Relaxed structures from a DFT study of gaseous Ru(chd)(CO)2; name: dicarbonyl(1,3-cyclohexadiene)ruthenium

They can include metastable forms and fragments. An ion may have rearranged or come apart. Learned potentials proposed many of the starting structures.

The cation of Ru(chd)(CO)2 (8 C, 8 H, 2 O and 1 Ru atoms, charge +1, doublet), relaxed in ωB97X-D3(BJ):
19
pbc="F F F"
Ru 0.047 -0.34 1.177
C -1.08 0.161 -1.27
C 0.269 -0.412 -1.751
C 1.362 -0.262 -0.71
C 1.472 0.894 0.046
C 0.272 1.685 0.281
C -0.943 1.201 -0.178
H -1.642 0.608 -2.107
H -1.743 -0.648 -0.902
H 0.619 0.115 -2.655
H 0.158 -1.468 -2.036
H 2.235 -0.917 -0.787
H 2.4 1.153 0.564
H 0.314 2.56 0.934
H -1.857 1.716 0.136
C 0.769 -2.056 1.745
O 1.202 -3.059 2.037
C -1.479 -0.447 2.394
O -2.375 -0.484 3.082

The anion of Ru(chd)(CO)2 (8 C, 8 H, 2 O and 1 Ru atoms, charge -1, doublet), relaxed in ωB97X-D3(BJ):
19
pbc="F F F"
Ru 0.468 1.062 0.78
C -0.882 -0.706 -1.319
C -1.273 -1.349 0.029
C -0.266 -0.985 1.118
C 1.141 -1.021 0.809
C 1.495 -0.416 -0.429
C 0.382 0.133 -1.174
H -1.697 -0.059 -1.687
H -0.739 -1.493 -2.09
H -2.272 -1.003 0.342
H -1.346 -2.451 -0.081
H -0.545 -1.319 2.126
H 1.905 -1.362 1.516
H 2.542 -0.29 -0.724
H 0.645 0.718 -2.065
C 1.545 2.561 0.449
O 2.182 3.495 0.158
C -1.122 1.982 1.068
O -2.161 2.504 1.174
